Relaxed crystal structures

HfPd15Pb4 (P4/mmm), relaxed in r2SCAN:
{"group": "P4/mmm", "cell": {"a": 4.048, "c": 20.331}, "sites": [["Hf", "1a", 0, 0, 0], ["Pd", "1c", 0.5, 0.5, 0], ["Pd", "2e", 0, 0.5, 0.5], ["Pd", "2h", 0.5, 0.5, 0.1969], ["Pd", "2h", 0.5, 0.5, 0.3988], ["Pd", "4i", 0, 0.5, 0.0943], ["Pd", "4i", 0, 0.5, 0.2982], ["Pb", "2g", 0, 0, 0.1985], ["Pb", "2g", 0, 0, 0.3996]]}

HfPd6Sn (P4/mmm), relaxed in r2SCAN:
{"group": "P4/mmm", "cell": {"a": 3.994, "c": 7.978}, "sites": [["Hf", "1a", 0, 0, 0], ["Pd", "1c", 0.5, 0.5, 0], ["Pd", "1d", 0.5, 0.5, 0.5], ["Pd", "4i", 0, 0.5, 0.2455], ["Sn", "1b", 0, 0, 0.5]]}

Pd2AgGa (P4/mmm), relaxed in r2SCAN:
{"group": "P4/mmm", "cell": {"a": 2.94, "c": 7.034}, "sites": [["Pd", "2g", 0, 0, 0.2815], ["Ag", "1c", 0.5, 0.5, 0], ["Ga", "1d", 0.5, 0.5, 0.5]]}

HfPd6Sn (Fm-3m), relaxed in r2SCAN:
{"group": "Fm-3m", "cell": {"a": 7.977}, "sites": [["Hf", "4a", 0, 0, 0], ["Sn", "4b", 0.5, 0.5, 0.5], ["Pd", "24d", 0, 0.25, 0.25]]}
